Relaxed structures: P63/mmc Mg(0001) on Immm Nb3B4(001)

6 cells of Mg(0001) on 5 of Nb3B4(001), with [11-20] along [100]; the film is strained by +1.0% and +0.0% in the plane and −0.1% along its normal. The learned potential PET-MAD placed the film on the substrate, for up to three pairs of terminations. DFT then relaxed up to 6 Å on each side of the interface, with the rest of the substrate held and the rest of the film rigid, and the same atoms of each slab alone.

The interface (B40Mg30Nb30), relaxed in r2SCAN+rVV10:
100
Lattice="3.1411 0 0 0 16.4911 0 0 0 38.4" pbc="T T F"
Nb 3.139 1.648 6.779
Nb 3.139 4.947 6.779
Nb 3.139 8.245 6.779
Nb 3.139 11.543 6.779
Nb 3.139 14.841 6.779
B 1.569 3.294 7.484
B 1.569 6.593 7.484
B 1.569 9.891 7.484
B 1.569 13.189 7.484
B 1.569 16.487 7.484
B 3.139 3.296 8.425
B 3.139 6.595 8.425
B 3.139 9.893 8.425
B 3.139 13.191 8.425
B 3.139 16.489 8.425
Nb 1.568 1.648 9.327
Nb 1.568 4.946 9.327
Nb 1.568 8.244 9.327
Nb 1.568 11.543 9.327
Nb 1.568 14.841 9.327
B 3.138 -0.001 10.227
B 3.138 3.297 10.227
B 3.138 6.596 10.227
B 3.138 9.894 10.227
B 3.138 13.192 10.227
B 1.569 0 11.18
B 1.569 3.299 11.18
B 1.569 6.597 11.18
B 1.569 9.895 11.18
B 1.569 13.193 11.18
Nb 0 1.649 11.913
Nb 0 4.947 11.913
Nb 0 8.245 11.913
Nb 0 11.544 11.913
Nb 0 14.842 11.913
Nb 1.571 0 13.741
Nb 1.571 3.298 13.741
Nb 1.571 6.596 13.741
Nb 1.571 9.895 13.741
Nb 1.571 13.193 13.741
B 0.001 1.649 14.476
B 0.001 4.948 14.48
B 0.001 8.25 14.499
B 0.001 11.54 14.5
B 0.001 14.84 14.485
B 1.572 1.648 15.434
B 1.573 4.947 15.438
B 1.572 14.84 15.442
B 1.573 8.252 15.461
B 1.572 11.539 15.462
Nb 0.002 0.003 16.34
Nb 0.003 3.293 16.336
Nb 0.004 6.595 16.353
Nb 0.002 9.896 16.375
Nb 0.002 13.192 16.357
B 1.574 1.651 17.262
B 1.575 4.924 17.262
B 1.575 8.247 17.313
B 1.573 11.544 17.316
B 1.573 14.857 17.273
B 0.004 1.65 18.172
B 0.006 4.919 18.173
B 0.006 8.244 18.217
B 0.002 11.543 18.218
B 0.003 14.866 18.182
Nb 1.574 0.026 18.924
Nb 1.576 3.276 18.925
Nb 1.58 6.54 18.916
Nb 1.573 13.238 18.936
Nb 1.574 9.896 19.022
Mg 0.019 1.653 20.939
Mg 0.009 4.816 20.928
Mg 3.122 15.012 20.92
Mg 0.016 7.759 20.962
Mg 0.021 12.009 21.05
Mg 1.59 9.826 21.95
Mg 1.721 0.466 23.602
Mg 1.672 6.038 23.614
Mg 0.174 3.241 23.825
Mg 0.217 14.281 23.944
Mg 0.092 8.708 24.136
Mg 1.787 11.648 24.061
Mg 0.169 1.458 26.492
Mg 1.739 4.207 26.492
Mg 0.169 6.955 26.492
Mg 1.739 9.704 26.492
Mg 0.169 12.453 26.492
Mg 1.739 15.201 26.492
Mg 1.739 0.531 29.083
Mg 0.169 3.28 29.083
Mg 1.739 6.028 29.083
Mg 0.169 8.777 29.083
Mg 1.739 11.525 29.083
Mg 0.169 14.274 29.083
Mg 0.168 1.458 31.694
Mg 1.738 4.207 31.694
Mg 0.168 6.955 31.694
Mg 1.738 9.704 31.694
Mg 0.168 12.452 31.694
Mg 1.738 15.201 31.694

The strained slab of P63/mmc Mg(0001) alone (Mg30), relaxed in r2SCAN+rVV10:
30
Lattice="3.1411 0 0 0 16.4911 0 0 0 24" pbc="T T F"
Mg 0.224 1.443 6.802
Mg 1.797 4.194 6.8
Mg 0.225 6.943 6.803
Mg 1.793 9.69 6.804
Mg 0.227 12.439 6.803
Mg 1.797 15.188 6.804
Mg 1.797 0.518 9.413
Mg 0.228 3.267 9.411
Mg 1.798 6.014 9.413
Mg 0.227 8.761 9.414
Mg 1.798 11.511 9.414
Mg 0.227 14.258 9.415
Mg 0.229 1.444 11.998
Mg 1.8 4.193 11.998
Mg 0.229 6.941 11.998
Mg 1.8 9.69 11.998
Mg 0.229 12.438 11.998
Mg 1.8 15.187 11.998
Mg 1.8 0.517 14.589
Mg 0.229 3.266 14.589
Mg 1.8 6.014 14.589
Mg 0.229 8.763 14.589
Mg 1.8 11.511 14.589
Mg 0.229 14.26 14.589
Mg 0.228 1.444 17.2
Mg 1.799 4.193 17.2
Mg 0.228 6.941 17.2
Mg 1.799 9.69 17.2
Mg 0.228 12.438 17.2
Mg 1.799 15.187 17.2
